Relaxed structures: Ge/Si0.1875Ge0.6875Sn0.125 on Si0.3125Ge0.6875(001)

Each layer is strained to the substrate's lattice, and an alloy is one quasirandom cell.

Bulk Si0.1875Ge0.6875Sn0.125, strained in its (001) plane (22 Ge, 6 Si and 4 Sn atoms), relaxed in r2SCAN+rVV10:
32
Lattice="7.8941 0 0 0 7.8941 0 0 0 11.6441" pbc="T T T"
Sn 7.88 3.974 0.73
Ge 7.88 7.851 0.718
Ge 3.959 4.072 0.842
Ge 3.952 7.783 0.822
Ge 1.966 7.865 2.189
Ge 5.921 7.851 2.207
Ge 2.028 3.969 2.302
Ge 5.865 3.981 2.321
Ge 1.972 1.933 3.666
Ge 5.921 1.937 3.671
Ge 2.005 5.954 3.7
Ge 5.883 5.952 3.7
Ge 7.878 6.028 5.034
Si 0.003 1.86 5.057
Ge 3.944 1.963 5.134
Si 3.959 5.938 5.103
Sn 0.014 3.954 6.522
Ge 3.951 4.003 6.542
Ge 3.965 7.848 6.513
Si 7.881 7.88 6.489
Ge 1.95 7.769 7.862
Ge 5.945 7.845 7.944
Si 2.064 4.094 7.991
Ge 5.856 3.986 8.078
Sn 1.927 1.97 9.341
Ge 5.948 1.929 9.378
Si 2.003 5.946 9.415
Si 5.902 5.954 9.448
Ge 0.01 5.995 10.768
Ge 7.807 1.882 10.898
Ge 3.947 5.947 10.886
Sn 4.012 1.972 11.033

A superlattice of the two layers (83 Ge, 8 Si and 5 Sn atoms), relaxed in r2SCAN:
96
Lattice="7.8941 0 0 0 7.8941 0 0 0 34.5744" pbc="T T T"
Ge 0.004 0.05 0.677
Ge 0.002 3.898 0.678
Ge 3.942 3.966 0.656
Ge 3.941 7.874 0.706
Ge 1.966 0.013 2.125
Ge 5.926 0.009 2.115
Ge 1.978 3.934 2.107
Ge 5.913 3.938 2.101
Ge 5.908 1.977 3.547
Ge 1.962 5.917 3.531
Ge 5.929 5.917 3.529
Ge 1.982 1.978 3.555
Ge 3.947 1.975 4.987
Ge 7.89 1.976 4.967
Ge 3.946 5.92 4.955
Ge 7.892 5.917 4.971
Ge 7.892 0 6.397
Ge 7.891 3.945 6.397
Ge 3.946 3.955 6.403
Ge 3.946 7.887 6.401
Ge 1.967 3.948 7.826
Ge 5.923 3.948 7.827
Ge 1.97 7.891 7.83
Ge 5.92 7.891 7.831
Ge 1.969 1.976 9.257
Ge 5.923 1.976 9.257
Ge 1.967 5.916 9.259
Ge 5.924 5.916 9.26
Ge 3.946 1.985 10.68
Ge 7.893 1.971 10.697
Ge 3.946 5.907 10.679
Ge 7.892 5.921 10.697
Ge 3.946 3.946 12.131
Ge 7.893 3.948 12.128
Ge 3.947 7.892 12.079
Ge 7.892 7.891 12.135
Ge 2.003 7.889 13.53
Ge 5.89 7.89 13.534
Ge 1.969 3.95 13.563
Ge 5.923 3.948 13.565
Ge 1.988 1.957 14.968
Ge 5.905 1.958 14.976
Ge 1.995 5.935 14.985
Ge 5.898 5.934 14.986
Ge 0.004 1.885 16.365
Ge 3.942 1.988 16.428
Ge 0 6.008 16.369
Ge 3.947 5.905 16.463
Ge 3.945 0.018 17.847
Ge 0.003 0.001 17.889
Sn 0.005 3.945 17.89
Ge 3.941 3.925 17.92
Ge 2.004 0.006 19.308
Ge 5.891 0.02 19.299
Ge 2.05 3.934 19.44
Ge 5.843 3.922 19.419
Ge 5.851 5.953 20.742
Ge 1.977 1.928 20.826
Ge 5.919 1.935 20.831
Ge 2.039 5.958 20.788
Ge 7.868 6.029 22.086
Si 0.004 1.857 22.199
Si 3.971 5.938 22.213
Ge 3.945 1.962 22.283
Sn 0.012 3.975 23.629
Ge 3.97 7.838 23.638
Si 7.878 7.859 23.592
Ge 3.956 4.012 23.667
Ge 1.946 7.76 24.973
Si 2.063 4.103 25.108
Ge 5.951 7.837 25.062
Ge 5.859 3.991 25.202
Ge 5.947 1.924 26.495
Sn 1.928 1.968 26.453
Si 2.005 5.949 26.536
Si 5.903 5.957 26.571
Ge 0.012 5.994 27.882
Ge 7.806 1.885 28.016
Ge 3.948 5.961 28.008
Sn 4.013 1.955 28.163
Sn 7.876 3.981 29.491
Ge 7.882 7.847 29.473
Ge 3.965 4.08 29.588
Ge 3.955 7.773 29.629
Ge 2.038 3.979 31.042
Ge 5.953 7.837 30.997
Ge 1.939 7.862 30.974
Ge 5.858 4.006 31.082
Ge 1.961 1.958 32.41
Ge 5.933 1.956 32.409
Ge 1.986 5.938 32.477
Ge 5.907 5.944 32.523
Ge 3.947 1.945 33.838
Si 0 1.977 33.809
Ge 0.011 5.919 33.899
Si 3.936 5.947 33.874
